Relaxed point defects in CdZn2As2 (P42/nmc)

Each is one defect in a periodic cell, named by the atoms that it adds and removes. Nearby atoms may have rearranged, and its site needn't be the most stable one. Unless it was free, the lattice is the bulk crystal's, which may come from another functional.

One As vacancy (As31Cd16Zn32, charge -3), loosely relaxed in r2SCAN:
79
Lattice="-8.5708 -8.5708 0 8.5708 -8.5708 0 0 -8.5708 12.0599" pbc="T T T"
Zn 2.427 -14.67 0.004
As -2.063 -6.166 0.007
Cd 0.139 -15.28 0.967
Cd -0.06 -1.725 1.093
Cd 0.089 -10.432 1.169
Zn -4.276 -10.382 1.321
Cd 0.112 -6.708 1.282
Zn -4.143 -6.453 1.282
Zn 4.202 -10.382 1.438
Zn 4.317 -6.56 1.447
Zn 1.997 -4.155 1.678
Zn 1.946 -13.125 1.812
Zn -2.219 -12.809 1.801
Zn -2.267 -4.251 1.857
As -4.192 -8.455 2.85
As -4.428 -12.79 2.874
As 0.126 -17.082 3.038
As 4.108 -12.712 2.953
As 4.396 -8.473 2.993
As -0.091 -4.22 3.031
As -0.138 -12.768 3.108
As 0.138 -8.604 3.097
Zn -2.08 -8.517 4.134
Zn -2.032 -17.112 4.21
Zn 2.293 -17.119 4.18
Zn 2.283 -8.498 4.28
Zn 0.037 -19.383 4.513
Zn -0.07 -14.78 4.506
Zn -0.077 -10.861 4.62
Zn -0.018 -6.136 4.591
Cd -4.29 -10.932 4.738
Cd -4.3 -14.581 4.817
Cd 4.244 -14.549 4.802
Cd 4.302 -10.976 4.882
As -1.944 -19.122 5.989
As 1.984 -19.125 6.023
As -2.002 -15.15 6.022
As 1.919 -15.141 5.966
As -2.052 -10.487 6.05
As 1.951 -10.525 6.026
As -2.057 -6.582 5.954
As 1.961 -6.535 6.039
Cd 2.484 -12.843 7.208
Cd -2.447 -12.818 7.263
Zn -2.383 -17.166 7.413
Zn 2.263 -17.104 7.447
Cd 6.427 -12.857 7.402
Cd -6.123 -12.808 7.434
Zn -2.41 -8.519 7.477
Zn 2.276 -8.548 7.494
Zn 0.005 -14.963 7.809
Zn 0.014 -10.745 7.805
Zn -0.04 -6.387 7.799
Zn -0.056 -19.283 7.852
As -0.098 -8.575 8.894
As -4.277 -17.26 8.953
As 4.197 -17.222 9.002
As -0.015 -17.11 8.987
As 0.092 -21.421 9.081
As 4.328 -12.972 9.066
As 0.078 -12.836 9.07
As -4.184 -13.04 9.19
Zn -4.323 -19.377 10.191
Zn 3.987 -19.425 10.156
Zn -4.549 -15.211 10.35
Zn 4.282 -15.092 10.292
Zn 2.044 -12.858 10.573
Zn -1.905 -12.802 10.57
Zn -1.806 -21.403 10.653
Cd 6.602 -17.158 10.777
Cd -2.008 -17.034 10.77
Cd -6.897 -16.844 10.86
Cd 1.773 -17.253 10.959
As -2.293 -23.38 12.036
As 2.373 -19.625 12.049
As -2.266 -19.396 12.016
As -6.278 -19.343 11.972
As 2.364 -14.845 12.041
As 6.217 -19.428 12.056

One As vacancy (As31Cd16Zn32, charge +1), relaxed in r2SCAN:
79
Lattice="-8.5708 -8.5708 0 8.5708 -8.5708 0 0 -8.5708 12.0599" pbc="T T T"
As 2.318 -6.318 0.036
As -2.192 -14.925 0.061
Cd 0.51 -15.022 0.907
Cd -0.044 -1.586 1.11
Cd -0.09 -10.275 1.205
Zn -4.307 -10.519 1.346
Zn 4.221 -10.48 1.283
Cd 0.016 -6.538 1.347
Zn 4.324 -6.701 1.451
Zn -2.178 -12.896 1.737
Zn 2.062 -3.967 1.737
Zn 2.044 -12.632 1.827
Zn -3.783 -6.685 1.826
Zn -2.176 -3.95 1.91
As -4.362 -12.943 2.846
As 4.204 -13.02 2.878
As 4.301 -8.69 2.948
As 0.058 -16.905 2.979
As -0.087 -12.842 3.011
As -4.253 -8.723 3.034
As -0.017 -8.522 3.137
As -0.03 -4.112 3.057
Zn -2.114 -17.081 4.136
Zn 2.161 -17.147 4.213
Zn 2.177 -8.571 4.205
Zn -2.156 -8.625 4.339
Zn -0.076 -14.74 4.547
Zn 0.011 -19.249 4.556
Zn 0.002 -10.893 4.578
Zn -0.034 -6.02 4.6
Cd -4.361 -14.719 4.801
Cd -4.253 -11.227 4.849
Cd 4.31 -11.088 4.797
Cd 4.229 -14.709 4.932
As 2.032 -19.12 6.025
As 1.89 -15.159 6.015
As -2.049 -15.141 6.02
As 1.993 -10.579 6.004
As -1.984 -6.573 6.015
As 1.904 -6.591 5.987
As -1.999 -19.056 6.056
As -1.974 -10.647 6.102
Cd -6.192 -12.918 7.275
Cd 2.434 -12.896 7.274
Cd 6.126 -12.842 7.276
Cd -2.446 -12.928 7.427
Zn -2.383 -17.09 7.497
Zn 2.384 -17.139 7.453
Zn -2.247 -8.615 7.524
Zn 2.252 -8.592 7.456
Zn 0.057 -19.563 7.727
Zn -0.016 -15.192 7.818
Zn 0.035 -10.944 7.809
Zn -0.087 -6.644 7.856
As -0.022 -17.412 8.883
As -4.395 -17.068 9.013
As 4.306 -17.041 9.03
As 0.083 -8.796 9.009
As 0.004 -21.672 9.088
As 0.01 -13.07 9.096
As -4.434 -12.78 9.243
As 4.266 -12.759 9.159
Zn -4.191 -14.971 10.245
Zn -4.345 -19.162 10.294
Zn 4.207 -19.156 10.311
Zn 4.441 -14.918 10.332
Zn -1.964 -21.538 10.601
Zn 1.876 -21.745 10.738
Cd 1.812 -17.063 10.734
Zn -1.894 -12.924 10.663
Zn 1.953 -12.883 10.667
Cd -1.829 -17.228 10.771
Cd 6.76 -17.146 10.802
Cd -6.638 -16.54 10.927
As 2.174 -19.558 11.996
As -2.32 -19.53 12.001
As -2.325 -14.971 11.996
As -2.303 -10.918 12.008
As 2.223 -10.727 11.96

One As vacancy (As31Cd16Zn32, charge -1), relaxed in r2SCAN:
79
Lattice="-8.5708 -8.5708 0 8.5708 -8.5708 0 0 -8.5708 12.0599" pbc="T T T"
As 2.312 -6.256 0.037
Cd 0.364 -14.912 0.898
Zn -4.365 -7.205 0.894
Cd -0.089 -1.748 1.163
Cd -0.057 -10.295 1.252
Cd 0.032 -6.753 1.298
Zn -4.27 -10.611 1.421
Zn 4.319 -6.668 1.41
Zn 4.262 -10.549 1.453
Zn -2.278 -4.333 1.726
Zn -2.223 -12.883 1.79
Zn 1.897 -12.743 1.83
Zn 2.004 -4.154 1.758
As 0.141 -16.865 2.841
As 4.109 -12.934 2.815
As -4.405 -12.896 2.905
As -4.182 -8.623 2.933
As 4.396 -8.579 2.949
As -0.133 -4.212 3.004
As -0.175 -12.729 3.136
As 0.111 -8.547 3.213
Zn 2.202 -17.211 4.101
Zn -1.989 -17.029 4.076
Zn -2.088 -8.59 4.299
Zn 2.316 -8.588 4.286
Zn -0.022 -14.743 4.519
Zn 0.029 -19.487 4.584
Zn -0.043 -6.119 4.6
Cd 4.31 -14.78 4.697
Cd 4.286 -11.094 4.718
Zn -0.056 -10.886 4.733
Cd -4.316 -14.7 4.846
Cd -4.203 -11.129 4.856
As -1.983 -19.058 5.944
As 1.977 -15.17 5.938
As 2.029 -19.127 5.986
As -1.987 -15.112 6.013
As 2.006 -10.537 6.028
As 1.926 -6.554 6.017
As -1.989 -6.558 6.066
As -1.999 -10.539 6.216
Cd 2.495 -12.89 7.161
Cd 6.182 -12.797 7.284
Zn -2.378 -17.107 7.386
Zn 2.427 -17.127 7.403
Cd -6.139 -12.886 7.365
Cd -2.451 -12.894 7.447
Zn 2.303 -8.547 7.497
Zn -2.234 -8.514 7.64
Zn 0.039 -19.382 7.751
Zn 0.064 -15.015 7.751
Zn 0.112 -10.713 7.929
Zn 0.004 -6.531 7.922
As -4.266 -17.15 8.942
As 0.026 -17.211 8.861
As 4.275 -17.146 9.046
As 0.018 -21.502 9.084
As 0.086 -12.908 9.061
As 4.259 -12.871 9.128
As 0.252 -8.595 9.196
As -4.353 -12.945 9.29
Zn -4.397 -19.247 10.21
Zn 4.142 -19.29 10.283
Zn 4.33 -15.033 10.344
Zn -4.368 -15.128 10.393
Zn -1.92 -12.909 10.541
Zn -2.037 -21.45 10.553
Cd -1.867 -17.157 10.692
Zn 1.968 -12.828 10.66
Cd 1.784 -17.08 10.808
Cd 6.787 -17.157 10.874
Zn 1.284 -21.618 11.22
Cd -6.396 -16.674 11.308
As -2.265 -23.419 12.048
As -2.295 -19.459 12.006
As -6.305 -19.357 12.049
As -2.208 -14.862 12.044
As -2.345 -10.919 11.989
As 2.254 -19.439 12.053

One As vacancy (As31Cd16Zn32, charge -2, atomic moments summing to 0.6 μB), loosely relaxed in r2SCAN:
79
Lattice="-8.5708 -8.5708 0 8.5708 -8.5708 0 0 -8.5708 12.0599" pbc="T T T"
As 6.264 -10.838 0.002
Zn 2.487 -14.696 0.104
Cd 0.177 -15.207 1.043
Cd 0.097 -10.297 1.228
Zn -3.927 -6.606 1.242
Cd -0.032 -1.694 1.183
Zn -4.281 -10.466 1.334
Zn 4.218 -10.388 1.393
Cd 0.16 -6.663 1.387
Zn 4.333 -6.609 1.406
Zn 1.781 -12.906 1.677
Zn 1.943 -4.144 1.723
Zn -2.206 -12.796 1.786
Zn -2.246 -4.223 1.783
As 4.049 -12.902 2.732
As -4.435 -12.867 2.808
As -4.221 -8.52 2.838
As 4.362 -8.502 2.982
As 0.082 -17.024 3.084
As -0.173 -12.731 3.134
As -0.138 -4.195 3.077
As 0.084 -8.55 3.194
Zn -2.096 -17.076 4.24
Zn 2.269 -17.027 4.192
Zn -2.165 -8.489 4.187
Zn 2.268 -8.447 4.311
Zn -0.011 -19.346 4.571
Zn -0.053 -14.724 4.56
Cd 4.228 -14.552 4.737
Cd 4.264 -11.091 4.666
Cd -4.312 -11.038 4.698
Zn -0.062 -10.824 4.66
Zn -0.045 -6.089 4.67
Cd -4.322 -14.59 4.807
As -2.081 -19.106 5.959
As 2.014 -19.111 6.001
As -2.024 -15.127 6.028
As 1.953 -15.1 5.989
As -2.099 -10.533 6.049
As 2.02 -10.507 5.994
As -2.109 -6.59 5.963
As 1.97 -6.477 6.07
Cd -2.511 -12.841 7.331
Cd 2.5 -12.821 7.251
Zn -2.438 -17.141 7.423
Zn 2.348 -17.115 7.416
Cd 6.295 -12.86 7.369
Cd -6.188 -12.782 7.545
Zn -2.421 -8.569 7.48
Zn 2.306 -8.522 7.484
Zn -0.094 -19.414 7.684
Zn -0.004 -10.849 7.668
Zn -0.034 -15.059 7.787
Zn -0.144 -6.506 7.764
As 0.02 -17.267 8.854
As -0.026 -8.697 8.853
As -0.008 -21.525 8.994
As 4.231 -17.161 9.045
As -4.301 -17.146 9.04
As 0.066 -12.923 9.004
As 4.315 -12.869 9.141
As -4.223 -12.975 9.282
Zn -4.249 -19.271 10.262
Zn 4.089 -19.341 10.255
Zn 4.33 -15.025 10.306
Zn -4.337 -15.119 10.538
Zn 1.991 -12.865 10.557
Zn -1.874 -12.768 10.552
Zn -1.786 -21.402 10.676
Cd -1.852 -17.096 10.726
Cd 6.718 -17.138 10.772
Cd 1.762 -17.211 10.872
Cd -6.838 -16.907 10.88
As -2.246 -23.405 12.029
As 2.325 -19.582 12.047
As -2.221 -19.399 12.047
As 2.35 -14.861 12.017
As -1.917 -14.775 11.983
As 2.267 -10.821 11.986

One Cd vacancy (As32Cd15Zn32, charge -2), relaxed in r2SCAN:
79
Lattice="-8.5708 -8.5708 0 8.5708 -8.5708 0 0 -8.5708 12.0599" pbc="T T T"
As -2.163 -14.895 0.03
As 2.26 -6.321 0.008
As 2.177 -14.926 0.056
Cd 0.023 -1.605 1.161
Cd 0.031 -10.366 1.301
Zn -4.268 -6.806 1.277
Zn 4.322 -6.815 1.257
Zn -4.225 -10.637 1.392
Zn 4.267 -10.644 1.394
Cd 0.014 -6.574 1.356
Zn 1.996 -13.157 1.82
Zn -2.03 -13.139 1.827
Zn -2.095 -4.292 1.814
Zn 2.053 -4.255 1.82
As -4.283 -12.927 2.829
As 4.243 -12.921 2.828
As -4.265 -8.651 2.926
As 4.306 -8.654 2.927
As 0.011 -16.963 3.056
As -0.016 -12.765 3.108
As -0.027 -4.083 3.142
As 0.019 -8.478 3.162
Zn 2.168 -17.26 4.169
Zn -2.14 -17.221 4.188
Zn -2.164 -8.617 4.241
Zn 2.201 -8.635 4.243
Zn -0.011 -14.783 4.505
Zn -0.055 -19.1 4.566
Zn -0.006 -6.03 4.648
Cd -4.31 -14.813 4.686
Cd 4.261 -14.807 4.692
Zn -0.022 -10.91 4.689
Cd -4.306 -11.181 4.788
Cd 4.266 -11.17 4.779
As -2.006 -15.133 5.995
As 1.982 -15.085 5.993
As -2.006 -6.541 6.012
As 1.987 -6.507 6.03
As -2.097 -19.069 6.112
As 2.039 -19.062 6.085
As -2.068 -10.517 6.071
As 2.029 -10.498 6.078
Cd -2.493 -12.896 7.281
Cd 2.481 -12.875 7.306
Cd 6.067 -12.866 7.296
Cd -6.092 -12.849 7.335
Zn -2.467 -17.062 7.512
Zn 2.423 -17.047 7.467
Zn -2.377 -8.521 7.517
Zn 2.345 -8.502 7.512
Zn -0.014 -19.506 7.678
Zn -0.032 -10.964 7.73
Zn -0.015 -15.163 7.757
Zn -0.03 -6.588 7.807
As -0.007 -17.352 8.847
As -0.007 -8.803 8.868
As 0.015 -21.606 9.036
As 0.014 -13.058 9.042
As -4.351 -16.835 9.115
As 4.311 -16.832 9.089
As -4.25 -12.581 9.22
As 4.285 -12.577 9.214
Zn -4.247 -18.981 10.349
Zn 4.31 -18.975 10.335
Zn 4.495 -14.742 10.413
Zn -4.489 -14.728 10.462
Zn -1.936 -12.897 10.587
Zn 1.984 -12.927 10.577
Zn -1.875 -21.452 10.654
Zn 1.913 -21.472 10.66
Cd -1.791 -17.129 10.778
Cd 1.814 -17.138 10.761
Cd -6.831 -17.158 10.859
Cd 6.881 -17.138 10.887
As 2.271 -19.462 12.013
As -2.223 -19.444 12.028
As -2.252 -10.911 12.036
As 2.287 -10.939 12.035
As -2.232 -14.869 12.057

One Zn vacancy (As32Cd16Zn31, charge -2), relaxed in r2SCAN:
79
Lattice="-8.5708 -8.5708 0 8.5708 -8.5708 0 0 -8.5708 12.0599" pbc="T T T"
As 2.321 -14.773 0.032
As -2.267 -14.825 0.062
Cd 0.019 -10.515 1.225
Cd 0.048 -6.826 1.23
Cd 0.017 -1.846 1.173
Cd 0.049 -15.392 1.273
Zn -4.24 -10.433 1.403
Zn 4.268 -10.435 1.392
Zn -4.23 -6.6 1.444
Zn 4.265 -6.594 1.448
Zn -2.158 -12.812 1.823
Zn 2.069 -12.806 1.781
Zn -2.156 -4.257 1.777
Zn 2.062 -4.226 1.751
As -4.352 -12.734 2.892
As 4.243 -12.747 2.892
As 4.307 -8.558 2.949
As -4.188 -8.556 2.957
As -0.043 -4.341 3.034
As 0.079 -17.263 3.134
As -0.038 -12.898 3.073
As 0.069 -8.662 3.117
Zn -2.135 -17.169 4.191
Zn 2.275 -17.188 4.241
Zn -2.102 -8.753 4.25
Zn 2.23 -8.768 4.261
Zn -0.032 -6.322 4.531
Zn -0.016 -19.599 4.634
Zn -0.039 -14.789 4.72
Cd -4.357 -14.637 4.743
Zn -0.015 -11.039 4.691
Cd 4.243 -14.635 4.768
Cd -4.326 -11.037 4.928
Cd 4.295 -11.046 4.927
As 2.01 -15.253 5.947
As -2.114 -15.212 5.903
As -2.024 -6.603 5.983
As 1.955 -6.641 5.998
As 1.926 -19.19 6.088
As -1.957 -19.141 6.079
As 1.963 -10.672 6.11
As -1.998 -10.635 6.1
Cd -6.1 -12.908 7.272
Cd 6.103 -12.861 7.258
Cd -2.076 -13.066 7.413
Cd 2.138 -13.081 7.419
Zn -2.379 -8.565 7.445
Zn -2.279 -17.068 7.484
Zn 2.201 -17.136 7.517
Zn 2.339 -8.599 7.458
Zn -0.05 -6.082 7.657
Zn -0.04 -10.353 7.949
Zn -0.071 -18.991 8.069
As -0.043 -16.662 8.795
As -0.031 -8.153 8.942
As -4.284 -17.3 8.995
As 4.249 -17.302 8.995
As 0.016 -21.211 9.095
As -4.216 -13.076 9.102
As 4.27 -13.07 9.116
As 0.019 -12.486 9.069
Zn 4.346 -19.456 10.188
Zn -4.276 -19.448 10.206
Zn -4.193 -15.201 10.314
Zn 4.304 -15.199 10.324
Zn -1.948 -21.466 10.602
Zn 2.017 -21.401 10.571
Zn -1.858 -12.826 10.624
Zn 1.921 -12.767 10.622
Cd 1.72 -17.115 10.733
Cd -1.673 -17.181 10.792
Cd -6.701 -17.056 10.752
Cd 6.699 -17.112 10.784
As -2.292 -19.434 12.009
As 2.32 -19.371 11.985
As 6.26 -19.402 12.038
As -6.222 -19.333 12.024
As -2.238 -14.829 12.041
As 2.294 -14.781 12.022

One interstitial As atom (As33Cd16Zn32, charge +1), loosely relaxed in r2SCAN:
81
Lattice="-8.5708 -8.5708 0 8.5708 -8.5708 0 0 -8.5708 12.0599" pbc="T T T"
As 6.205 -6.215 0.011
As -6.229 -10.895 0.076
As 2.25 -10.834 0.067
As 2.282 -6.307 0.05
Cd -0.06 -15.502 0.981
Cd -0.099 -10.213 1.242
Zn 4.353 -10.415 1.33
Cd -0.015 -6.751 1.261
Cd 0.046 -1.801 1.273
Zn -4.197 -10.634 1.457
Zn 4.259 -6.628 1.508
Zn -3.771 -7.189 1.616
Zn -2.07 -4.262 1.604
Zn -2.16 -12.747 1.787
Zn 2.037 -4.334 1.839
As 2.669 -14.653 2.043
Zn 1.838 -12.289 2.073
As 4.351 -12.855 2.799
As -4.341 -12.956 2.894
As 4.362 -8.6 2.968
As -0.083 -4.267 3.041
As 0.08 -17.044 3.116
As -4.102 -8.929 3.212
As 0.052 -8.516 3.227
As -0.223 -12.647 3.258
Zn -2.102 -17.101 4.216
Zn 2.273 -17.037 4.197
Zn 2.258 -8.463 4.226
Zn -0.069 -19.452 4.525
Zn -2.054 -8.629 4.489
Zn 0.003 -14.678 4.584
Zn -0.023 -6.166 4.614
Cd 4.071 -10.941 4.725
Zn -0.205 -10.782 4.79
Cd -4.194 -14.687 4.875
Cd 4.385 -14.482 4.93
Cd -4.311 -11.226 4.896
As -2.118 -19.178 5.887
As 1.922 -19.111 5.975
As 2.032 -15.081 5.959
As 2.018 -6.525 5.991
As -1.918 -15.207 6.081
As 1.872 -10.508 6.087
As -1.963 -6.604 6.121
As -2.146 -10.576 6.288
Cd -6.111 -12.805 7.26
Cd 2.412 -12.786 7.297
Cd 6.125 -12.823 7.33
Zn -2.345 -17.252 7.409
Zn 2.342 -17.113 7.374
Cd -2.461 -12.973 7.375
Zn 2.368 -8.525 7.427
Zn -0.047 -19.445 7.626
Zn -2.466 -8.543 7.598
Zn 0.074 -15.069 7.825
Zn 0.064 -6.528 7.817
Zn -0.112 -10.898 7.873
As 0.04 -17.296 8.826
As 0.04 -8.696 8.93
As -0.037 -21.514 8.979
As -4.262 -17.245 8.962
As 4.153 -17.196 9.082
As -4.334 -12.965 9.212
As 0.015 -12.998 9.153
As 4.247 -12.945 9.168
Zn -4.297 -19.345 10.252
Zn 4.335 -19.337 10.269
Zn -4.298 -15.172 10.303
Zn 4.218 -15.084 10.326
Zn 1.825 -21.206 10.539
Zn -1.904 -21.437 10.59
Cd -1.836 -17.137 10.645
Zn -2.004 -12.819 10.574
Cd 6.705 -17.036 10.712
Zn 1.922 -12.864 10.714
Cd -6.634 -17.264 10.764
Cd 1.746 -17.125 10.83
As -6.4 -14.747 11.713
As -2.27 -19.423 11.97
As -2.297 -14.898 12.027
As -2.23 -10.802 12.001

One interstitial As atom (As33Cd16Zn32, charge +3), loosely relaxed in r2SCAN:
81
Lattice="-8.5708 -8.5708 0 8.5708 -8.5708 0 0 -8.5708 12.0599" pbc="T T T"
As 2.34 -6.202 0.036
As 2.322 -14.75 0.076
As -6.252 -10.694 0.059
As 2.286 -10.666 0.084
Cd -0.047 -15.707 0.766
Cd -0.106 -10.196 1.134
Cd -0.039 -1.832 1.181
Cd 0.073 -6.835 1.252
Zn -4.18 -6.629 1.397
Zn 4.341 -6.648 1.406
Zn -4.23 -10.432 1.469
Zn 4.338 -10.383 1.464
Zn -2.164 -13.065 1.617
Zn 2.05 -12.608 1.711
Zn -2.213 -4.347 1.708
Zn 2.041 -4.208 1.737
As 4.201 -12.851 2.85
As -4.312 -12.811 2.767
As -0.094 -12.9 3.025
As -4.19 -8.506 3.002
As 4.437 -8.488 3.022
As -0.097 -4.319 2.957
As 0.058 -17.056 3.189
As 0.071 -8.625 3.212
As 1.551 -15.049 3.358
Zn 2.31 -17.694 4.155
Zn 2.309 -8.615 4.225
Zn -2.114 -8.526 4.32
Zn -2.102 -16.922 4.413
Zn 0.057 -10.931 4.59
Zn -0.086 -6.221 4.571
Zn 0.012 -19.842 4.747
Cd -4.483 -14.559 4.706
Cd 4.424 -11.008 4.712
Cd -4.059 -11.183 4.788
Cd 4.317 -14.533 4.892
Zn -0.428 -14.423 4.99
As -6.471 -10.835 5.946
As 2.089 -10.676 5.939
As -1.92 -19.046 6.009
As 1.864 -15.207 5.976
As 1.896 -6.655 5.997
As -1.893 -10.52 6.063
As -2.012 -6.487 6.104
As -2.335 -15.027 6.242
Zn 2.216 -17.369 7.317
Cd 2.485 -12.905 7.263
Cd -6.03 -13.076 7.38
Cd 6.14 -12.724 7.363
Zn 2.36 -8.665 7.36
Zn -2.409 -8.517 7.441
Cd -2.447 -12.618 7.549
Zn -2.324 -17.14 7.565
Zn 0.038 -19.225 7.769
Zn -0.123 -14.762 7.848
Zn 0.171 -10.61 7.77
Zn 0.011 -6.238 7.822
As 0.052 -16.985 8.809
As 4.148 -17.25 8.903
As 0.02 -8.431 8.868
As -4.332 -17.265 9.008
As 0.073 -21.268 9.1
As 0.082 -12.679 9.108
As 4.262 -12.977 9.182
As -4.32 -12.961 9.336
Zn 4.177 -15.165 10.215
Zn -4.377 -19.365 10.285
Zn 4.132 -19.292 10.3
Zn -4.254 -15.176 10.361
Zn -1.918 -21.467 10.551
Cd 6.603 -17.298 10.555
Zn 1.929 -21.297 10.74
Cd -1.861 -17.266 10.679
Cd -6.696 -17.038 10.719
Zn -1.867 -12.881 10.66
Zn 1.962 -12.739 10.737
Cd 1.757 -16.998 10.794
As 6.248 -14.94 11.889
As -2.317 -19.501 12.04
As -2.183 -14.94 11.987
As 6.246 -19.454 12.055

One interstitial As atom (As33Cd16Zn32, charge -1), relaxed in r2SCAN:
81
Lattice="-8.5708 -8.5708 0 8.5708 -8.5708 0 0 -8.5708 12.0599" pbc="T T T"
As 2.337 -10.716 0.035
As 2.241 -6.219 0.11
As 6.923 -7.943 0.525
Cd -0.056 -10.311 1.14
Cd 0.004 -6.866 1.299
Cd -0.076 -1.838 1.319
Zn -4.277 -10.407 1.382
Zn 4.43 -10.418 1.387
Zn -4.207 -6.652 1.457
Zn 4.21 -6.519 1.553
Cd 0.417 -15.352 1.651
Zn -2.246 -12.829 1.686
Zn 2.036 -12.751 1.727
Zn -2.184 -4.424 1.697
Zn 1.999 -4.103 1.755
As 4.214 -12.832 2.822
As -4.391 -12.739 2.877
As -0.122 -12.917 2.959
As -4.141 -8.578 3.015
As 4.449 -8.547 2.999
As -0.092 -4.35 3.032
As 0.17 -8.686 3.208
As 0.268 -17.382 3.4
Zn -2.035 -8.649 4.241
Zn -2.008 -17.214 4.279
Zn 2.376 -8.7 4.304
Zn 2.441 -17.39 4.436
Zn -0.001 -11.015 4.538
Zn 0.039 -6.299 4.525
Zn 0.025 -14.839 4.574
Zn 0.051 -19.67 4.693
Cd 4.25 -14.627 4.747
Cd -4.256 -14.534 4.794
Cd 4.383 -11.137 4.801
Cd -4.186 -11.089 4.886
As 2.023 -10.771 5.927
As 2.039 -6.628 5.944
As 2.009 -15.25 5.998
As -1.974 -15.108 6.005
As -2.001 -6.542 5.976
As 2.07 -19.347 6.116
As -1.949 -19.185 6.076
As -1.912 -10.569 6.08
Cd 2.486 -12.986 7.287
Cd 6.077 -12.88 7.334
Zn 2.37 -8.7 7.306
Zn 2.331 -17.267 7.447
Zn -2.408 -17.12 7.38
Cd -5.946 -13.035 7.375
Cd -2.415 -12.841 7.364
Zn -2.309 -8.5 7.421
Zn 0.034 -6.217 7.634
Zn 0.028 -14.825 7.747
Zn 0.057 -19.182 7.782
Zn 0.147 -10.695 7.768
As 0.23 -8.417 8.717
As -4.315 -17.156 8.896
As 0.071 -16.988 8.856
As 0.141 -21.296 9.007
As 4.285 -17.142 9.008
As 0.066 -12.767 9.108
As 4.235 -12.85 9.189
As -4.185 -12.917 9.299
Zn -4.476 -19.2 10.185
Cd 6.744 -17.651 10.249
Zn 4.264 -19.266 10.327
Zn -4.329 -15.16 10.297
Zn 4.195 -15.032 10.321
Zn -1.826 -21.216 10.429
Cd -1.872 -17.237 10.607
Zn 1.966 -21.304 10.688
Zn -1.857 -13.143 10.655
Zn 1.939 -12.789 10.734
Cd 1.811 -17.022 10.818
Cd -7.482 -16.926 11.201
As -2.554 -23.014 11.889
As -2.312 -19.398 11.992
As -6.293 -19.249 12.025
As -6.144 -14.761 12.044
As -2.228 -11.137 12.017
As -2.229 -15.083 12.057

One interstitial As atom (As33Cd16Zn32, charge -3), loosely relaxed in r2SCAN:
81
Lattice="-8.5708 -8.5708 0 8.5708 -8.5708 0 0 -8.5708 12.0599" pbc="T T T"
As -6.18 -10.894 0.013
As 6.248 -10.892 0.011
As -2.322 -6.261 0.014
As 2.393 -6.264 0.009
Cd 0.104 -15.517 0.932
Cd 0.105 -10.191 0.942
Cd 0.028 -6.715 1.029
Cd 0.027 -1.853 1.031
As -0.047 -12.852 1.251
Zn -4.152 -10.491 1.439
Zn 4.203 -10.544 1.431
Zn 4.419 -6.669 1.436
Zn -4.372 -6.61 1.418
Zn -2.236 -4.286 1.679
Zn 2.05 -4.294 1.667
Zn -1.894 -12.863 2.714
As 3.996 -12.863 2.809
As -4.299 -12.861 2.893
As -0.088 -4.286 2.939
As 0.094 -17.176 3.017
Zn 1.583 -12.867 2.99
As 4.34 -8.606 2.96
As -4.226 -8.545 2.955
As 0.096 -8.529 3.022
Zn 2.256 -17.254 4.233
Zn -2.105 -17.201 4.181
Zn -2.101 -8.501 4.187
Zn 2.253 -8.477 4.242
Zn 0.021 -19.523 4.458
Zn 0.025 -6.179 4.47
As -0.339 -12.865 4.584
Zn 0.001 -15.28 4.725
Zn -0.014 -10.449 4.702
Cd 4.235 -14.611 4.785
Cd 4.228 -11.117 4.797
Cd -4.23 -14.596 4.894
Cd -4.234 -11.123 4.892
As -1.974 -19.306 5.885
As -1.971 -6.415 5.889
As 1.955 -19.234 5.965
As 1.96 -6.484 5.967
As -2.083 -15.484 6.125
As 2.041 -15.279 6.094
As 2.024 -10.442 6.087
As -2.085 -10.238 6.114
Cd -2 -12.858 6.907
Cd 2.278 -12.859 7.193
Zn -2.525 -17.481 7.365
Zn 2.37 -17.287 7.402
Cd 6.223 -12.861 7.43
Zn 2.353 -8.437 7.404
Zn -2.498 -8.247 7.377
Cd -6.181 -12.858 7.516
Zn -0.052 -19.291 7.758
Zn -0.067 -14.955 7.756
Zn -0.067 -10.757 7.76
Zn -0.048 -6.432 7.756
As -3.895 -12.843 8.778
As -4.329 -17.157 8.921
As -0.021 -17.112 8.86
As 4.25 -17.113 8.921
As -0.027 -8.609 8.866
As 0.039 -21.434 9.022
As 4.161 -12.848 9.004
As 0.01 -12.859 9.111
Zn 4.278 -19.338 10.015
Zn -4.29 -14.924 9.996
Zn -4.186 -19.292 10.167
Zn 4.393 -14.98 10.155
Cd 6.593 -17.255 10.636
Cd -1.969 -17.028 10.627
Zn -2.003 -12.868 10.584
Zn 2.03 -12.864 10.589
Cd -6.669 -17.261 10.659
Cd 1.895 -17.042 10.663
Zn -1.438 -21.419 11.116
Zn 1.425 -21.437 11.201
As -6.07 -14.968 11.747
As 2.501 -19.332 11.76
As -2.356 -19.283 11.877
As 6.214 -14.994 11.878
